Relaxed surfaces of Ca6SnO8 (Fm-3m)

Miller indices refer to the conventional cell with roughly a = 9.6 Å. A slab's termination, or an adsorbate's site, needn't be the most stable one. Unless it was free, the lattice is the bulk crystal's, which may come from another functional.

A (100) slab (18 Ca, 24 O and 3 Sn atoms), relaxed in r2SCAN with the first 15 atoms held:
45
Lattice="6.7325 0 0 0 6.7325 0 0 0 27.1997" pbc="T T F"
O 3.366 3.366 12.271
O 3.366 0 12.549
Ca 1.683 1.683 12.549
Ca 5.049 1.683 12.549
O 0 3.366 12.549
Ca 1.683 5.049 12.549
Ca 5.049 5.049 12.549
O 0 0 12.827
Sn 0 0 14.929
Ca 3.366 0 14.929
O 1.486 1.486 14.929
O 5.246 1.486 14.929
Ca 0 3.366 14.929
O 1.486 5.246 14.929
O 5.246 5.246 14.929
O 0 0 7.587
O 3.366 0 7.872
Ca 1.632 1.632 7.85
Ca 5.101 1.632 7.85
O 0 3.366 7.872
Ca 1.632 5.101 7.85
Ca 5.101 5.101 7.85
O 3.366 3.366 8.009
Sn 3.366 3.366 10.146
Ca 3.366 0 10.178
O 1.884 1.884 10.165
O 4.849 1.884 10.165
Ca 0 3.366 10.178
O 1.884 4.849 10.165
O 4.849 4.849 10.165
O 0 0 17.028
Ca 1.676 1.676 17.306
Ca 5.057 1.676 17.306
Ca 1.676 5.057 17.306
Ca 5.057 5.057 17.306
O 3.366 0 17.357
O 0 3.366 17.357
O 3.366 3.366 17.435
Sn 3.366 3.366 19.491
O 1.923 1.923 19.653
O 4.809 1.923 19.653
O 1.923 4.809 19.653
O 4.809 4.809 19.653
Ca 3.366 0 19.763
Ca 0 3.366 19.763

A (111) slab (24 Ca, 32 O and 4 Sn atoms), relaxed in r2SCAN:
60
Lattice="6.7325 0 0 0 11.661 0 0 0 26.0141" pbc="T T F"
Ca 0.145 1.954 7.792
Ca 5.024 5.079 7.794
Ca 4.853 10.565 7.83
O 6.504 0.089 8.746
O 5.284 3.075 8.796
O 3.524 5.75 9.012
O 1.484 2.898 9.105
O 6.655 5.626 9.063
O 4.937 8.921 9.123
O 3.423 11.502 9.104
O 1.847 8.904 9.172
Ca 1.733 6.814 9.958
Ca 3.317 3.887 10.235
Ca 1.719 0.879 10.3
Sn 0.034 3.923 10.253
Ca 5.014 6.882 10.334
Ca 0.068 9.716 10.261
Sn 3.323 9.696 10.282
Ca 5.025 0.96 10.354
O 6.704 2.179 11.426
O 1.508 4.733 11.438
O 5.254 4.687 11.445
O 3.385 8.007 11.503
O 1.879 10.616 11.538
O 4.832 10.603 11.484
O 3.353 1.94 11.649
O 0.013 7.787 11.626
Ca 0.037 5.866 12.936
Ca 1.662 2.887 12.999
Ca 5.028 2.944 13.015
Ca 1.717 8.684 12.985
Ca 5.083 8.807 13.029
Ca 3.403 11.626 13.078
O 6.72 3.89 14.365
O 3.379 9.705 14.388
O 1.466 6.888 14.53
O 5.245 6.876 14.476
O 0.019 9.484 14.511
O 1.888 1.144 14.569
O 4.874 1.097 14.576
O 3.338 3.651 14.588
Ca 1.658 4.871 15.66
Ca 5.085 4.952 15.714
Sn 6.689 7.795 15.732
Ca 1.648 10.61 15.68
Sn 3.4 1.907 15.761
Ca 6.683 1.943 15.779
Ca 3.435 7.776 15.753
Ca 5.099 10.678 16.056
O 5.213 8.588 16.842
O 4.85 2.932 16.91
O 0.057 5.989 16.91
O 1.57 8.571 16.891
O 0.158 0.081 17.002
O 3.289 0.205 16.951
O 1.917 2.756 17.218
O 3.138 5.741 17.268
Ca 1.658 0.752 18.22
Ca 3.512 3.876 18.222
Ca 1.487 6.926 18.185

A (210) slab (30 Ca, 40 O and 5 Sn atoms), relaxed in r2SCAN with the first 30 atoms held:
75
Lattice="9.5212 0 0 -4.7606 10.645 0 0 0 24.9738" pbc="T T F"
O 4.761 4.009 10.828
Ca 2.38 4.258 10.952
Ca 7.141 4.258 10.952
O -2.38 9.581 10.952
Ca 0 9.581 10.952
O 2.38 9.581 10.952
Ca 4.761 9.581 10.952
O 0 4.507 11.077
O 4.761 1.189 11.768
Ca 2.38 1.065 12.017
Ca 7.141 1.065 12.017
O -2.102 6.387 12.017
Sn 0 6.387 12.017
O 2.102 6.387 12.017
O 0 0.94 12.266
O 0 8.267 12.957
Ca 0 3.194 13.081
O 2.38 3.194 13.081
Ca 4.761 3.194 13.081
O 7.141 3.194 13.081
Ca -2.38 8.516 13.081
Ca 2.38 8.516 13.081
O 4.761 8.765 13.206
O 0 5.447 13.897
Sn 0 0 14.146
O 2.102 0 14.146
O 7.419 0 14.146
Ca -2.38 5.323 14.146
Ca 2.38 5.323 14.146
O 4.761 5.198 14.395
O 0 3.57 7.594
O -2.846 8.633 7.719
O 2.846 8.633 7.719
Ca 2.191 3.321 7.843
Ca 7.33 3.321 7.843
O 4.761 3.181 8.004
Sn 4.761 8.74 8
Ca 0 5.355 8.832
Ca -2.312 10.623 8.839
Ca 2.312 10.623 8.839
O 2.389 5.268 8.919
Ca 4.761 5.254 8.905
O 7.132 5.268 8.919
O 4.761 10.531 8.865
O 4.761 0.201 9.021
O 4.761 7.525 9.637
O 2.647 2.112 9.791
Sn 4.761 2.125 9.798
O 6.875 2.112 9.791
Ca -2.354 7.398 9.8
Ca 2.354 7.398 9.8
O 0 7.351 10.107
O 0 1.857 15.142
O -2.395 7.394 15.335
O 2.395 7.394 15.335
Ca 0 7.465 15.338
Ca 4.761 7.456 15.334
Ca 2.361 2.153 15.361
Ca 7.16 2.153 15.361
O 4.761 2.399 15.564
O 4.761 9.675 16.055
O 2.713 4.26 16.228
O 6.808 4.26 16.228
Sn 4.761 4.351 16.209
Ca -2.268 9.622 16.166
Ca 2.268 9.622 16.166
O 0 9.576 16.357
Ca 0 0.941 17.268
O 2.344 0.9 17.254
Ca 4.761 0.881 17.307
O 7.177 0.9 17.254
O 4.761 6.045 17.31
Ca -2.149 6.071 17.325
Ca 2.149 6.071 17.325
O 0 6.341 17.305

A (311) slab (48 Ca, 64 O and 8 Sn atoms), relaxed in r2SCAN with the first 46 atoms held:
120
Lattice="11.661 0 0 3.887 12.8918 0 0 0 26.503" pbc="T T F"
O 4.972 0.053 11.182
O 6.058 3.653 11.182
O 6.916 6.499 11.182
O 8.001 10.099 11.182
Ca 0.972 1.465 11.816
Ca 6.802 1.465 11.816
Ca 1.944 4.688 11.816
Sn 7.774 4.688 11.816
Ca 2.915 7.911 11.816
Ca 8.746 7.911 11.816
Ca 3.887 11.134 11.816
Sn 9.718 11.134 11.816
O 8.632 2.877 12.45
O 9.49 5.723 12.45
O 10.576 9.323 12.45
O 11.434 12.169 12.45
O 3.887 5.86 12.534
O 5.831 12.306 12.534
O 2.802 2.671 12.785
O 4.745 9.117 12.785
Ca 3.887 0.586 13.252
Ca 4.859 3.809 13.252
Ca 10.689 3.809 13.252
Ca 5.831 7.032 13.252
Ca 6.802 10.255 13.252
Ca 12.633 10.255 13.252
O 6.916 4.947 13.718
O 8.859 11.393 13.718
O 5.831 1.758 13.969
O 7.774 8.204 13.969
O 11.888 1.895 14.053
O 12.746 4.741 14.053
O 13.832 8.341 14.053
O 14.69 11.187 14.053
Sn 1.944 2.93 14.687
Ca 7.774 2.93 14.687
Ca 2.915 6.153 14.687
Ca 8.746 6.153 14.687
Sn 3.887 9.376 14.687
Ca 9.718 9.376 14.687
Ca 4.859 12.599 14.687
Ca 10.689 12.599 14.687
O 2.802 1.119 15.321
O 3.66 3.965 15.321
O 4.745 7.565 15.321
O 5.603 10.411 15.321
Ca 5.398 7.261 7.602
Ca 3.301 0.8 7.654
Ca 10.897 7.3 7.651
O 7.346 8.102 7.798
O 5.119 1.761 7.973
O 11.917 5.49 8.312
O 12.761 8.224 8.315
O 10.989 1.853 8.405
O 5.994 5.361 8.36
O 7.913 11.794 8.355
O 13.904 11.8 8.418
Ca 6.562 3.136 8.854
Ca 12.619 3.259 8.926
Ca 8.448 9.713 8.895
Ca 14.576 9.776 8.918
Ca 9.828 12.857 8.98
Sn 11.542 0.044 9.055
Ca 7.855 6.344 9.064
Sn 13.556 6.486 9.082
O 3.703 7.462 9.233
O 1.768 1.008 9.378
O 2.711 4.725 9.597
O 9.844 7.583 9.575
O 4.685 11.156 9.621
O 7.704 1.216 9.783
O 8.71 4.434 9.932
O 10.586 10.82 9.904
Ca 9.634 2.333 10.241
Ca 4.844 5.444 10.284
Ca 6.774 11.99 10.32
Ca 12.616 12.098 10.316
Ca 11.643 8.864 10.415
Ca 10.705 5.546 10.466
O 10.786 0.31 10.946
O 12.757 6.767 10.929
O 11.714 3.55 11.07
O 13.634 9.917 11.066
O 9.685 4.159 15.435
O 11.619 10.527 15.436
O 8.668 0.96 15.566
O 10.609 7.401 15.563
Ca 11.642 5.255 16.04
Ca 12.688 8.547 16.091
Ca 4.847 1.937 16.215
Ca 6.772 8.482 16.184
Ca 13.656 11.789 16.181
Ca 10.756 1.996 16.263
O 1.024 3.235 16.574
O 2.99 9.594 16.596
O 3.963 12.884 16.715
O 6.17 0.164 16.879
O 13.485 6.49 16.943
O 8.106 6.611 16.906
O 6.821 3.003 17.198
O 8.843 9.425 17.192
Ca 2.811 4.343 17.441
Sn 9.78 7.61 17.402
Sn 7.896 1.15 17.464
Ca 4.72 10.883 17.533
Ca 2.116 0.972 17.634
Ca 8.772 4.413 17.581
Ca 4.149 7.473 17.618
Ca 10.746 10.934 17.581
O 9.363 2.348 18.096
O 3.788 2.492 18.147
O 5.76 8.93 18.145
O 12.43 12.247 18.089
O 10.586 5.878 18.185
O 11.392 8.624 18.192
O 6.396 11.909 18.547
O 4.232 5.526 18.684
Ca 5.378 3.715 18.87
Ca 12.431 6.824 18.857
Ca 7.377 10.131 18.888
